Relaxed structures from a DFT study of the etch step (*Si)2(*SiH)Si(OCH3) + HF(g) → (*Si)2SiF(OCH3) + *SiH2 (HF breaking the Si-Si dimer bond) on Si(100)-(2×1), with one H on each dimer atom

They can include metastable forms, forms that only their symmetry keeps from distorting, and reference structures, such as a clean host or a free molecule. Many lattices were held, and may come from another functional. Learned potentials proposed many of the starting structures, and made any amorphous part.

A slab (1 C, 1 F, 27 H, 1 O and 56 Si atoms), relaxed in r2SCAN+rVV10 with the first 32 atoms held:
86
Lattice="10.8715 0 0 0 10.8715 0 0 0 25" pbc="T T F"
H 0.806 0.806 6.005
H 6.239 0.804 6
H 1.912 1.912 6.005
H 7.35 1.914 6
H 3.524 3.524 6.005
H 8.957 3.522 6
H 4.63 4.63 6.005
H 10.068 4.632 6
H 0.804 6.239 6
H 6.242 6.242 6.005
H 7.348 7.348 6.005
H 1.914 7.35 6
H 3.522 8.957 6
H 8.959 8.959 6.005
H 4.632 10.068 6
H 10.066 10.066 6.005
Si 0 0 6.928
Si 5.436 0 6.928
Si 2.718 2.718 6.928
Si 8.154 2.718 6.928
Si 0 5.436 6.928
Si 5.436 5.436 6.928
Si 2.718 8.154 6.928
Si 8.154 8.154 6.928
Si 4.077 1.359 8.287
Si 9.513 1.359 8.287
Si 1.359 4.077 8.287
Si 6.795 4.077 8.287
Si 4.077 6.795 8.287
Si 9.513 6.795 8.287
Si 1.359 9.513 8.287
Si 6.795 9.513 8.287
Si 8.132 0.022 9.642
Si 5.459 2.692 9.642
Si 10.849 2.741 9.643
Si 8.177 5.413 9.639
Si 2.695 5.459 9.642
Si 0.023 8.129 9.641
Si 5.411 8.178 9.642
Si 2.739 10.854 9.642
Si 1.359 1.362 10.923
Si 4.076 4.074 10.913
Si 6.798 6.797 10.91
Si 9.515 9.511 10.915
Si 6.794 1.357 11.082
Si 9.51 4.077 11.079
Si 1.361 6.797 11.082
Si 4.072 9.516 11.079
Si 2.722 2.721 12.241
Si 5.445 5.428 12.218
Si 8.154 8.154 12.228
Si 0.01 10.859 12.233
Si 8.157 2.714 12.479
Si 10.866 5.439 12.476
Si 2.714 8.163 12.482
Si 5.434 10.868 12.482
Si 9.589 1.272 13.709
Si 3.999 1.427 13.73
Si 1.42 4.005 13.726
Si 6.723 4.149 13.717
Si 4.172 6.736 13.69
Si 9.437 6.874 13.72
Si 6.869 9.433 13.72
Si 1.283 9.581 13.744
Si 0.503 2.195 14.93
Si 4.932 3.22 14.933
Si 3.244 4.949 14.886
Si 7.649 5.94 14.933
Si 5.948 7.641 14.942
Si 8.658 10.361 14.934
Si 2.212 0.5 14.954
Si 10.359 8.658 14.952
H 0.101 2.559 16.322
H 5.29 2.875 16.342
H 8.028 5.559 16.326
H 5.569 8.007 16.335
F 2.648 8.074 16.306
H 8.279 10.748 16.325
H 2.584 0.15 16.354
O 2.888 5.551 16.421
H 2.728 7.125 16.423
H 10.701 8.279 16.352
H 1.107 4.735 17.129
C 2.165 4.797 17.4
H 2.576 3.785 17.482
H 2.271 5.306 18.358

A slab (1 C, 1 F, 27 H, 1 O and 56 Si atoms), relaxed in r2SCAN+rVV10 with the first 32 atoms held:
86
Lattice="10.8715 0 0 0 10.8715 0 0 0 25" pbc="T T F"
H 0.806 0.806 6.005
H 6.239 0.804 6
H 1.912 1.912 6.005
H 7.35 1.914 6
H 3.524 3.524 6.005
H 8.957 3.522 6
H 4.63 4.63 6.005
H 10.068 4.632 6
H 0.804 6.239 6
H 6.242 6.242 6.005
H 7.348 7.348 6.005
H 1.914 7.35 6
H 3.522 8.957 6
H 8.959 8.959 6.005
H 4.632 10.068 6
H 10.066 10.066 6.005
Si 0 0 6.928
Si 5.436 0 6.928
Si 2.718 2.718 6.928
Si 8.154 2.718 6.928
Si 0 5.436 6.928
Si 5.436 5.436 6.928
Si 2.718 8.154 6.928
Si 8.154 8.154 6.928
Si 4.077 1.359 8.287
Si 9.513 1.359 8.287
Si 1.359 4.077 8.287
Si 6.795 4.077 8.287
Si 4.077 6.795 8.287
Si 9.513 6.795 8.287
Si 1.359 9.513 8.287
Si 6.795 9.513 8.287
Si 8.129 0.023 9.641
Si 5.458 2.696 9.643
Si 10.85 2.741 9.641
Si 8.173 5.414 9.643
Si 2.695 5.458 9.643
Si 0.026 8.129 9.64
Si 5.411 8.178 9.642
Si 2.741 10.849 9.641
Si 1.361 1.359 10.914
Si 4.075 4.075 10.92
Si 6.788 6.795 10.919
Si 9.515 9.51 10.909
Si 6.793 1.36 11.082
Si 9.512 4.077 11.076
Si 1.362 6.795 11.083
Si 4.077 9.514 11.081
Si 2.725 2.707 12.234
Si 5.43 5.434 12.241
Si 8.16 8.15 12.223
Si 0 10.869 12.222
Si 5.434 0 12.483
Si 8.159 2.717 12.476
Si 0 5.434 12.477
Si 2.716 8.162 12.484
Si 9.595 1.282 13.711
Si 4.001 1.428 13.737
Si 1.421 3.984 13.713
Si 6.727 4.149 13.716
Si 4.15 6.735 13.737
Si 9.442 6.872 13.719
Si 6.883 9.44 13.707
Si 1.285 9.601 13.721
Si 4.948 3.219 14.935
Si 3.22 4.91 14.904
Si 7.654 5.938 14.933
Si 5.966 7.654 14.93
Si 10.369 8.664 14.934
Si 8.667 10.368 14.932
Si 2.206 0.509 14.963
Si 0.497 2.204 14.953
H 2.579 0.104 16.346
H 0.068 2.592 16.324
H 5.313 2.879 16.34
H 8.023 5.566 16.331
H 5.616 8.055 16.324
H 10.743 8.286 16.33
H 8.284 10.743 16.325
O 2.694 5.216 16.479
H 3.342 7.11 17.042
H 2.527 3.772 17.164
H 4.482 5.786 17.411
C 3.425 6.071 17.37
F 2.546 2.866 17.464
H 2.984 5.964 18.362

A slab (1 C, 1 F, 27 H, 1 O and 56 Si atoms), relaxed in r2SCAN+rVV10 with the first 32 atoms held:
86
Lattice="10.8715 0 0 0 10.8715 0 0 0 25" pbc="T T F"
H 0.806 0.806 6.005
H 6.239 0.804 6
H 1.912 1.912 6.005
H 7.35 1.914 6
H 3.524 3.524 6.005
H 8.957 3.522 6
H 4.63 4.63 6.005
H 10.068 4.632 6
H 0.804 6.239 6
H 6.242 6.242 6.005
H 7.348 7.348 6.005
H 1.914 7.35 6
H 3.522 8.957 6
H 8.959 8.959 6.005
H 4.632 10.068 6
H 10.066 10.066 6.005
Si 0 0 6.928
Si 5.436 0 6.928
Si 2.718 2.718 6.928
Si 8.154 2.718 6.928
Si 0 5.436 6.928
Si 5.436 5.436 6.928
Si 2.718 8.154 6.928
Si 8.154 8.154 6.928
Si 4.077 1.359 8.287
Si 9.513 1.359 8.287
Si 1.359 4.077 8.287
Si 6.795 4.077 8.287
Si 4.077 6.795 8.287
Si 9.513 6.795 8.287
Si 1.359 9.513 8.287
Si 6.795 9.513 8.287
Si 8.131 0.023 9.642
Si 5.46 2.694 9.642
Si 10.848 2.742 9.641
Si 8.175 5.413 9.64
Si 2.695 5.459 9.643
Si 0.023 8.13 9.642
Si 5.413 8.175 9.641
Si 2.74 10.85 9.641
Si 1.359 1.362 10.915
Si 4.079 4.077 10.916
Si 6.794 6.793 10.916
Si 9.512 9.511 10.914
Si 6.796 1.36 11.083
Si 9.512 4.078 11.078
Si 1.358 6.795 11.083
Si 4.074 9.51 11.076
Si 2.722 2.718 12.232
Si 5.442 5.429 12.234
Si 8.154 8.151 12.229
Si 0 10.87 12.227
Si 8.159 2.721 12.481
Si 10.865 5.439 12.481
Si 2.718 8.154 12.481
Si 5.436 10.863 12.472
Si 9.59 1.282 13.717
Si 4.004 1.422 13.712
Si 1.423 3.999 13.721
Si 6.73 4.154 13.729
Si 4.157 6.721 13.721
Si 9.426 6.867 13.728
Si 6.864 9.428 13.714
Si 1.279 9.588 13.722
Si 2.214 0.504 14.937
Si 0.507 2.203 14.94
Si 4.958 3.187 14.933
Si 3.26 4.883 14.904
Si 10.347 8.672 14.933
Si 8.646 10.371 14.929
Si 7.642 5.944 14.965
Si 5.942 7.648 14.954
H 2.591 0.125 16.331
H 0.133 2.582 16.335
H 5.302 2.819 16.335
H 8.041 5.567 16.349
H 5.557 8.067 16.329
H 10.707 8.32 16.339
H 8.275 10.747 16.324
H 0.968 5.932 16.448
H 2.214 7.211 16.377
O 2.936 5.255 16.516
C 1.949 6.245 16.825
H 4.369 5.416 17.249
F 5.286 5.509 17.496
H 1.902 6.349 17.909

A slab (1 C, 1 F, 27 H, 1 O and 56 Si atoms), relaxed in r2SCAN+rVV10 with the first 32 atoms held:
86
Lattice="10.8715 0 0 0 10.8715 0 0 0 25" pbc="T T F"
H 0.806 0.806 6.005
H 6.239 0.804 6
H 1.912 1.912 6.005
H 7.35 1.914 6
H 3.524 3.524 6.005
H 8.957 3.522 6
H 4.63 4.63 6.005
H 10.068 4.632 6
H 0.804 6.239 6
H 6.242 6.242 6.005
H 7.348 7.348 6.005
H 1.914 7.35 6
H 3.522 8.957 6
H 8.959 8.959 6.005
H 4.632 10.068 6
H 10.066 10.066 6.005
Si 0 0 6.928
Si 5.436 0 6.928
Si 2.718 2.718 6.928
Si 8.154 2.718 6.928
Si 0 5.436 6.928
Si 5.436 5.436 6.928
Si 2.718 8.154 6.928
Si 8.154 8.154 6.928
Si 4.077 1.359 8.287
Si 9.513 1.359 8.287
Si 1.359 4.077 8.287
Si 6.795 4.077 8.287
Si 4.077 6.795 8.287
Si 9.513 6.795 8.287
Si 1.359 9.513 8.287
Si 6.795 9.513 8.287
Si 8.13 0.024 9.642
Si 5.46 2.693 9.644
Si 10.87 2.733 9.644
Si 8.16 5.419 9.638
Si 2.693 5.461 9.644
Si 0.022 8.132 9.64
Si 5.42 8.155 9.643
Si 2.734 10.867 9.641
Si 4.076 4.078 10.917
Si 9.511 9.512 10.913
Si 1.39 1.384 10.962
Si 9.512 4.078 11.033
Si 6.772 6.763 10.957
Si 4.074 9.511 11.035
Si 6.795 1.359 11.085
Si 1.356 6.799 11.08
Si 0.004 0.004 12.228
Si 8.147 8.148 12.225
Si 2.761 2.761 12.302
Si 5.402 5.389 12.297
Si 8.182 2.736 12.447
Si 10.833 5.437 12.443
Si 2.721 8.187 12.449
Si 5.416 10.843 12.445
Si 9.588 1.287 13.705
Si 4.031 1.397 13.742
Si 1.364 4.022 13.718
Si 6.757 4.118 13.744
Si 4.138 6.773 13.714
Si 9.428 6.869 13.714
Si 6.865 9.438 13.704
Si 1.279 9.591 13.72
Si 2.205 0.506 14.945
Si 0.493 2.205 14.946
Si 7.651 5.941 14.946
Si 5.953 7.654 14.938
Si 10.35 8.663 14.921
Si 8.66 10.364 14.908
Si 5.652 2.496 15.043
Si 2.687 5.457 15.005
H 6.697 1.449 15.245
O 1.706 6.388 15.934
F 3.591 4.599 16.03
H 2.562 0.129 16.346
H 0.111 2.573 16.34
H 8.031 5.589 16.346
H 5.585 8.037 16.334
H 10.656 8.338 16.34
H 8.305 10.719 16.313
H 5.229 2.915 16.398
H 2.605 8.204 16.43
C 2.274 7.273 16.906
H 3.123 6.809 17.418
H 1.501 7.507 17.639

A slab (1 C, 1 F, 27 H, 1 O and 56 Si atoms), relaxed in r2SCAN+rVV10 with the first 32 atoms held:
86
Lattice="10.8715 0 0 0 10.8715 0 0 0 25" pbc="T T F"
H 0.806 0.806 6.006
H 6.239 0.804 6
H 1.912 1.912 6.006
H 7.35 1.914 6
H 3.524 3.524 6.006
H 8.957 3.522 6
H 4.63 4.63 6.006
H 10.068 4.632 6
H 0.804 6.239 6
H 6.242 6.242 6.006
H 7.348 7.348 6.006
H 1.914 7.35 6
H 3.522 8.957 6
H 8.959 8.959 6.006
H 4.632 10.068 6
H 10.066 10.066 6.006
Si 0 0 6.928
Si 5.436 0 6.928
Si 2.718 2.718 6.928
Si 8.154 2.718 6.928
Si 0 5.436 6.928
Si 5.436 5.436 6.928
Si 2.718 8.154 6.928
Si 8.154 8.154 6.928
Si 4.077 1.359 8.287
Si 9.513 1.359 8.287
Si 1.359 4.077 8.287
Si 6.795 4.077 8.287
Si 4.077 6.795 8.287
Si 9.513 6.795 8.287
Si 1.359 9.513 8.287
Si 6.795 9.513 8.287
Si 8.13 0.024 9.643
Si 5.461 2.693 9.645
Si 10.87 2.733 9.644
Si 8.16 5.419 9.639
Si 2.693 5.461 9.645
Si 0.022 8.132 9.64
Si 5.42 8.156 9.643
Si 2.735 10.867 9.641
Si 4.076 4.078 10.917
Si 9.512 9.512 10.914
Si 1.39 1.383 10.963
Si 9.512 4.078 11.034
Si 6.772 6.764 10.957
Si 4.075 9.512 11.036
Si 6.796 1.359 11.086
Si 1.356 6.8 11.081
Si 0.005 0.003 12.23
Si 8.147 8.148 12.226
Si 2.763 2.76 12.302
Si 5.401 5.39 12.298
Si 8.182 2.737 12.448
Si 10.832 5.437 12.443
Si 2.721 8.188 12.45
Si 5.416 10.843 12.447
Si 9.588 1.287 13.706
Si 4.032 1.397 13.744
Si 1.364 4.021 13.715
Si 6.756 4.118 13.746
Si 4.136 6.775 13.714
Si 9.427 6.869 13.715
Si 6.865 9.438 13.706
Si 1.279 9.59 13.723
Si 2.206 0.506 14.947
Si 0.493 2.206 14.946
Si 7.65 5.941 14.948
Si 5.951 7.654 14.939
Si 10.349 8.662 14.923
Si 8.66 10.364 14.91
Si 5.653 2.496 15.046
Si 2.684 5.455 15.001
H 6.699 1.449 15.246
O 1.697 6.377 15.932
F 3.593 4.598 16.023
H 2.562 0.129 16.348
H 0.112 2.577 16.34
H 8.032 5.589 16.348
H 5.582 8.037 16.335
H 10.654 8.336 16.341
H 8.305 10.719 16.315
H 5.23 2.916 16.4
H 2.613 8.174 16.46
C 2.254 7.247 16.923
H 3.081 6.764 17.453
H 1.467 7.491 17.637
